Relaxed crystal structures

NbWC (R3m), relaxed in r2SCAN:
{"group": "R3m", "cell": {"a": 3.046, "c": 14.806}, "sites": [["C", "3a", 0, 0, 0], ["Nb", "3a", 0, 0, 0.2459], ["W", "3a", 0, 0, 0.7462]]}

NbW8Mo (R3m), relaxed in r2SCAN:
{"group": "R3m", "cell": {"a": 4.495, "c": 27.518}, "sites": [["Nb", "3a", 0, 0, 0], ["Mo", "3a", 0, 0, 0.1008], ["W", "3a", 0, 0, 0.1993], ["W", "3a", 0, 0, 0.2991], ["W", "3a", 0, 0, 0.4004], ["W", "3a", 0, 0, 0.4998], ["W", "3a", 0, 0, 0.5993], ["W", "3a", 0, 0, 0.7005], ["W", "3a", 0, 0, 0.8], ["W", "3a", 0, 0, 0.8987]]}

NbW8Cr (R3m), relaxed in r2SCAN:
{"group": "R3m", "cell": {"a": 4.459, "c": 27.337}, "sites": [["Nb", "3a", 0, 0, 0.002], ["Cr", "3a", 0, 0, 0.1017], ["W", "3a", 0, 0, 0.1983], ["W", "3a", 0, 0, 0.3], ["W", "3a", 0, 0, 0.4019], ["W", "3a", 0, 0, 0.4993], ["W", "3a", 0, 0, 0.5998], ["W", "3a", 0, 0, 0.7021], ["W", "3a", 0, 0, 0.7994], ["W", "3a", 0, 0, 0.8988]]}

Nb3W17 (R3m), relaxed in r2SCAN:
{"group": "R3m", "cell": {"a": 4.499, "c": 55.232}, "sites": [["Nb", "3a", 0, 0, 0], ["W", "3a", 0, 0, 0.0505], ["W", "3a", 0, 0, 0.1007], ["W", "3a", 0, 0, 0.15], ["Nb", "3a", 0, 0, 0.2003], ["W", "3a", 0, 0, 0.2506], ["W", "3a", 0, 0, 0.3], ["W", "3a", 0, 0, 0.3504], ["W", "3a", 0, 0, 0.4001], ["W", "3a", 0, 0, 0.4504], ["W", "3a", 0, 0, 0.5003], ["W", "3a", 0, 0, 0.5506], ["W", "3a", 0, 0, 0.6002], ["W", "3a", 0, 0, 0.6498], ["W", "3a", 0, 0, 0.6999], ["Nb", "3a", 0, 0, 0.7505], ["W", "3a", 0, 0, 0.8007], ["W", "3a", 0, 0, 0.85], ["W", "3a", 0, 0, 0.9005], ["W", "3a", 0, 0, 0.9498]]}

Nb2W5Co6 (R3m), relaxed in r2SCAN:
{"group": "R3m", "cell": {"a": 4.814, "c": 25.869}, "sites": [["W", "3a", 0, 0, 0], ["Co", "9b", 0.8368, 0.1632, 0.2552], ["Co", "9b", 0.1621, 0.8379, 0.7446], ["Nb", "3a", 0, 0, 0.1644], ["W", "3a", 0, 0, 0.8358], ["W", "3a", 0, 0, 0.3482], ["Nb", "3a", 0, 0, 0.6513], ["W", "3a", 0, 0, 0.4505], ["W", "3a", 0, 0, 0.548]]}

NbW8Mn (R3m), relaxed in r2SCAN:
{"group": "R3m", "cell": {"a": 4.475, "c": 27.393}, "sites": [["Nb", "3a", 0, 0, 0.002], ["Mn", "3a", 0, 0, 0.1029], ["W", "3a", 0, 0, 0.201], ["W", "3a", 0, 0, 0.3009], ["W", "3a", 0, 0, 0.4016], ["W", "3a", 0, 0, 0.4997], ["W", "3a", 0, 0, 0.601], ["W", "3a", 0, 0, 0.7037], ["W", "3a", 0, 0, 0.8018], ["W", "3a", 0, 0, 0.8998]]}

NbW8Mn (R3m), no spin, relaxed in r2SCAN:
{"group": "R3m", "cell": {"a": 4.449, "c": 27.326}, "sites": [["Nb", "3a", 0, 0, 0.002], ["Mn", "3a", 0, 0, 0.1015], ["W", "3a", 0, 0, 0.1984], ["W", "3a", 0, 0, 0.3003], ["W", "3a", 0, 0, 0.4015], ["W", "3a", 0, 0, 0.4985], ["W", "3a", 0, 0, 0.5998], ["W", "3a", 0, 0, 0.7027], ["W", "3a", 0, 0, 0.7994], ["W", "3a", 0, 0, 0.8984]]}
